Relaxed surfaces of SrRh3Sb2 (C2/m)

Miller indices refer to the conventional cell with roughly a = 17.4 Å, b = 4.3 Å, c = 10.5 Å, beta = 107.0°. A slab's termination, or an adsorbate's site, needn't be the most stable one. Unless it was free, the lattice is the bulk crystal's, which may come from another functional.

A (100) slab (9 Rh, 6 Sb and 3 Sr atoms), relaxed in RPBE with the first 6 atoms held:
18
Lattice="4.2972 0 0 0 10.5629 0 0 0 22.4643" pbc="T T F"
Rh 0 3.064 10.432
Sb 0 0.357 10.785
Rh 2.149 9.283 11.012
Sr 0 6.626 11.297
Sb 2.149 4.11 11.665
Rh 2.149 1.557 11.959
Sb 0 3.833 7.895
Rh 0 6.419 8.074
Sr 2.149 1.124 8.331
Sb 2.149 7.702 8.7
Rh 0 9.188 8.93
Rh 2.149 4.773 9.146
Rh 0 3.401 13.296
Sb 2.149 8.115 13.467
Rh 2.149 5.348 13.903
Sr 0 0.086 14.09
Rh 0 6.84 14.309
Sb 2.149 2.728 14.62

A (100) slab (9 Rh, 6 Sb and 3 Sr atoms), relaxed in RPBE with the first 10 atoms held:
18
Lattice="4.2972 0 0 0 10.5629 0 0 0 22.4643" pbc="T T F"
Sb 0 3.833 6.645
Rh 0 6.419 6.824
Sr 2.149 1.124 7.081
Sb 2.149 7.702 7.45
Rh 0 9.188 7.68
Rh 2.149 4.773 7.896
Rh 0 3.064 9.182
Sb 0 0.357 9.535
Rh 2.149 9.283 9.762
Sr 0 6.626 10.047
Sb 2.149 4.007 10.328
Rh 2.149 1.496 10.845
Rh 0 3.414 12.045
Sb 2.149 8.098 12.218
Rh 2.149 5.332 12.537
Sr 0 0.068 12.869
Rh 0 6.796 13.047
Sb 2.149 2.746 13.375

A (100) slab (9 Rh, 6 Sb and 3 Sr atoms), relaxed in RPBE with the first 9 atoms held:
18
Lattice="4.2972 0 0 0 10.5629 0 0 0 22.4643" pbc="T T F"
Sb 2.149 2.728 6.595
Rh 0 6.84 6.906
Sr 0 0.086 7.124
Rh 2.149 5.348 7.311
Sb 2.149 8.115 7.748
Rh 0 3.401 7.918
Rh 2.149 1.557 9.255
Sb 2.149 4.11 9.549
Sr 0 6.626 9.918
Rh 2.149 9.275 10.168
Sb 0 0.384 10.285
Rh 0 3.064 10.784
Rh 2.149 4.802 12.059
Rh 0 9.237 12.191
Sb 2.149 7.749 12.493
Sr 2.149 1.14 12.786
Rh 0 6.465 13.119
Sb 0 3.875 13.312

A (100) slab with N added as an adsorbate (1 N, 18 Rh, 12 Sb and 6 Sr atoms), relaxed in RPBE with the first 20 atoms held:
37
Lattice="8.5943 0 0 0 10.5629 0 0 0 22.4643" pbc="T T F"
Sb 0 3.833 6.645
Sb 4.297 3.833 6.645
Rh 0 6.419 6.824
Rh 4.297 6.419 6.824
Sr 2.149 1.124 7.081
Sr 6.446 1.124 7.081
Sb 2.149 7.702 7.45
Sb 6.446 7.702 7.45
Rh 0 9.188 7.68
Rh 4.297 9.188 7.68
Rh 2.149 4.773 7.896
Rh 6.446 4.773 7.896
Rh 0 3.064 9.182
Rh 4.297 3.064 9.182
Sb 0 0.357 9.535
Sb 4.297 0.357 9.535
Rh 2.149 9.283 9.762
Rh 6.446 9.283 9.762
Sr 0 6.626 10.047
Sr 4.297 6.626 10.047
Sb 2.163 4.032 10.367
Sb 6.432 4.032 10.367
Rh 2.128 1.503 10.785
Rh 6.466 1.503 10.785
Rh 0 3.226 12.061
Rh 4.297 3.952 12.201
Sb 2.256 8.085 12.235
Sb 6.339 8.085 12.235
Rh 1.859 5.266 12.71
Rh 6.735 5.266 12.71
Sr 4.297 10.561 12.838
Sr 0 0.077 12.872
Rh 4.297 6.515 12.951
Rh 0 7.238 13.133
Sb 2.276 2.593 13.31
Sb 6.318 2.593 13.31
N 0 5.366 13.286

A (100) slab with N added as an adsorbate (1 N, 18 Rh, 12 Sb and 6 Sr atoms), relaxed in RPBE with the first 20 atoms held:
37
Lattice="8.5943 0 0 0 10.5629 0 0 0 22.4643" pbc="T T F"
Sb 0 3.833 6.645
Sb 4.297 3.833 6.645
Rh 0 6.419 6.824
Rh 4.297 6.419 6.824
Sr 2.149 1.124 7.081
Sr 6.446 1.124 7.081
Sb 2.149 7.702 7.45
Sb 6.446 7.702 7.45
Rh 0 9.188 7.68
Rh 4.297 9.188 7.68
Rh 2.149 4.773 7.896
Rh 6.446 4.773 7.896
Rh 0 3.064 9.182
Rh 4.297 3.064 9.182
Sb 0 0.357 9.535
Sb 4.297 0.357 9.535
Rh 2.149 9.283 9.762
Rh 6.446 9.283 9.762
Sr 0 6.626 10.047
Sr 4.297 6.626 10.047
Sb 2.149 3.991 10.317
Sb 6.446 4.03 10.366
Rh 2.149 1.472 10.816
Rh 6.446 1.512 10.779
Rh 0.043 3.248 12.039
Rh 4.254 3.248 12.039
Sb 2.149 8.423 12.161
Sb 6.446 7.95 12.397
Rh 6.446 5.305 12.597
Rh 2.149 4.938 12.78
Sr 4.464 0.049 12.884
Sr 8.428 0.049 12.884
Rh 0.315 6.891 13.202
Rh 3.982 6.891 13.202
Sb 2.149 2.398 13.411
Sb 6.446 2.774 13.399
N 2.149 6.46 13.845

A (100) slab (18 Rh, 12 Sb and 6 Sr atoms), relaxed in RPBE with the first 20 atoms held:
36
Lattice="8.5943 0 0 0 10.5629 0 0 0 22.4643" pbc="T T F"
Sb 0 3.833 6.645
Sb 4.297 3.833 6.645
Rh 0 6.419 6.824
Rh 4.297 6.419 6.824
Sr 2.149 1.124 7.081
Sr 6.446 1.124 7.081
Sb 2.149 7.702 7.45
Sb 6.446 7.702 7.45
Rh 0 9.188 7.68
Rh 4.297 9.188 7.68
Rh 2.149 4.773 7.896
Rh 6.446 4.773 7.896
Rh 0 3.064 9.182
Rh 4.297 3.064 9.182
Sb 0 0.357 9.535
Sb 4.297 0.357 9.535
Rh 2.149 9.283 9.762
Rh 6.446 9.283 9.762
Sr 0 6.626 10.047
Sr 4.297 6.626 10.047
Sb 2.165 4.017 10.344
Sb 6.429 4.017 10.344
Rh 2.146 1.491 10.797
Rh 6.448 1.491 10.797
Rh 0 3.216 12.021
Rh 4.297 3.971 12.176
Sb 2.218 8.057 12.252
Sb 6.377 8.057 12.252
Rh 1.866 5.335 12.557
Rh 6.728 5.335 12.557
Sr 0 0.003 12.848
Sr 4.297 0.064 12.836
Rh 4.297 6.575 12.913
Rh 0 7.113 13.225
Sb 2.21 2.726 13.318
Sb 6.385 2.726 13.318

A (11-3) slab (27 Rh, 18 Sb and 9 Sr atoms), relaxed in RPBE:
54
Lattice="9.0085 0 0 2.9645 15.5318 0 0 0 22.3069" pbc="T T F"
Sb 2.406 10.847 7.534
Sb 6.393 6.018 7.845
Sb 1.959 4.651 8.113
Sr 3.416 7.691 8.16
Rh 2.586 2.112 8.277
Sr 8.044 3.167 8.363
Sr 6.702 14.221 8.39
Rh 8.965 6.586 8.518
Rh 10.026 15.485 8.532
Rh 9.502 9.365 8.64
Rh 9.586 12.399 8.572
Rh 3.215 13.237 8.626
Rh 6.829 8.428 8.701
Sb 0.752 0.292 8.831
Rh 4.761 11.008 8.771
Sb 5.114 1.796 8.914
Rh 4.473 4.461 8.97
Sb 7.442 11.05 9.047
Sb 10.403 13.943 10.533
Sb 5.198 9.136 10.635
Rh 1.55 5.208 10.658
Sb 9.89 7.797 10.715
Rh 5.53 0.16 11.029
Rh 8.239 1.017 10.959
Sr 2.326 10.807 10.989
Rh 6.054 3.074 11.104
Sr 6.959 6.336 11.153
Rh 7.864 9.598 11.203
Rh 3.937 14.102 11.153
Sr 2.583 1.864 11.318
Rh 5.679 11.655 11.348
Rh 8.387 12.512 11.278
Sb 4.027 4.874 11.592
Rh 3.358 7.464 11.648
Sb 8.719 3.535 11.672
Sb 6.479 14.26 11.774
Sb 6.475 1.621 13.26
Rh 9.445 8.211 13.337
Sb 8.803 10.876 13.393
Rh 9.156 1.664 13.536
Sb 4.157 12.379 13.476
Rh 7.089 4.243 13.606
Rh 4.331 0.272 13.735
Rh 4.415 3.307 13.667
Rh 4.658 14.966 13.681
Rh 4.952 6.086 13.789
Rh 6.856 12.718 13.775
Sr 5.873 9.504 13.944
Sr 10.18 13.982 13.916
Rh 2.323 10.559 14.029
Sr 1.493 4.981 14.147
Sb 2.95 8.021 14.194
Sb 7.524 6.654 14.462
Sb 2.502 1.824 14.773

A (11-3) slab with N added as an adsorbate (1 N, 27 Rh, 18 Sb and 9 Sr atoms), relaxed in RPBE with the first 29 atoms held:
55
Lattice="9.0085 0 0 2.9645 15.5318 0 0 0 22.3069" pbc="T T F"
Sb 2.406 10.847 6.284
Sb 6.393 6.018 6.595
Sb 1.959 4.651 6.863
Sr 3.416 7.691 6.91
Rh 2.586 2.112 7.027
Sr 8.044 3.167 7.113
Sr 6.702 14.221 7.14
Rh 8.965 6.586 7.268
Rh 9.586 12.399 7.322
Rh 10.026 15.485 7.282
Rh 9.502 9.365 7.39
Rh 3.215 13.237 7.376
Rh 6.829 8.428 7.451
Rh 4.761 11.008 7.521
Sb 0.752 0.292 7.581
Sb 5.114 1.796 7.664
Rh 4.473 4.461 7.72
Sb 7.442 11.05 7.797
Sb 10.403 13.943 9.283
Rh 1.55 5.208 9.408
Sb 5.198 9.136 9.385
Sb 9.89 7.797 9.465
Rh 8.239 1.017 9.709
Sr 2.326 10.807 9.739
Rh 5.53 0.16 9.779
Rh 6.054 3.074 9.854
Sr 6.959 6.336 9.903
Rh 3.937 14.102 9.903
Rh 7.864 9.598 9.953
Sr 2.578 1.882 10.05
Rh 8.369 12.516 10.004
Rh 5.671 11.681 10.079
Sb 4.032 4.867 10.348
Sb 8.719 3.549 10.414
Rh 3.361 7.456 10.398
Sb 6.463 14.281 10.516
Sb 6.487 1.595 11.989
Rh 9.49 8.186 12.091
Sb 8.891 10.847 12.115
Sb 4.251 12.383 12.215
Rh 9.146 1.685 12.275
Rh 4.444 3.257 12.412
Rh 7.109 4.233 12.359
Rh 4.645 15.02 12.413
Rh 4.982 6.079 12.53
Rh 7.111 12.836 12.599
Rh 4.457 0.087 12.746
Sr 5.94 9.515 12.712
Rh 2.41 10.551 12.756
Sr 10.35 13.955 12.808
Sr 1.52 4.975 12.896
Sb 3.008 8.012 12.946
Sb 7.557 6.641 13.212
Sb 2.517 1.813 13.495
N 7.895 14.09 13.705

A (11-3) slab with N added as an adsorbate (1 N, 27 Rh, 18 Sb and 9 Sr atoms), relaxed in RPBE with the first 29 atoms held:
55
Lattice="9.0085 0 0 2.9645 15.5318 0 0 0 22.3069" pbc="T T F"
Sb 2.406 10.847 6.284
Sb 6.393 6.018 6.595
Sb 1.959 4.651 6.863
Sr 3.416 7.691 6.91
Rh 2.586 2.112 7.027
Sr 8.044 3.167 7.113
Sr 6.702 14.221 7.14
Rh 8.965 6.586 7.268
Rh 9.586 12.399 7.322
Rh 10.026 15.485 7.282
Rh 9.502 9.365 7.39
Rh 3.215 13.237 7.376
Rh 6.829 8.428 7.451
Rh 4.761 11.008 7.521
Sb 0.752 0.292 7.581
Sb 5.114 1.796 7.664
Rh 4.473 4.461 7.72
Sb 7.442 11.05 7.797
Sb 10.403 13.943 9.283
Rh 1.55 5.208 9.408
Sb 5.198 9.136 9.385
Sb 9.89 7.797 9.465
Rh 8.239 1.017 9.709
Sr 2.326 10.807 9.739
Rh 5.53 0.16 9.779
Rh 6.054 3.074 9.854
Sr 6.959 6.336 9.903
Rh 3.937 14.102 9.903
Rh 7.864 9.598 9.953
Rh 8.38 12.519 10.025
Sr 2.556 1.852 10.064
Rh 5.677 11.653 10.098
Sb 4.014 4.853 10.349
Sb 8.72 3.556 10.425
Rh 3.374 7.454 10.36
Sb 6.475 14.269 10.533
Sb 6.485 1.567 11.968
Rh 9.501 8.262 12.045
Sb 8.811 10.9 12.14
Sb 4.172 12.361 12.23
Rh 9.131 1.686 12.302
Rh 4.63 14.949 12.428
Rh 4.316 0.281 12.498
Rh 7.062 4.234 12.491
Rh 6.859 12.726 12.53
Rh 4.455 3.266 12.622
Rh 4.905 6.067 12.603
Sr 5.902 9.48 12.718
Sr 10.213 13.968 12.685
Rh 2.33 10.569 12.788
Sr 1.489 4.952 12.926
Sb 2.977 8.028 12.918
Sb 7.682 6.74 13.291
Sb 2.442 1.745 13.585
N 5.482 4.554 13.587
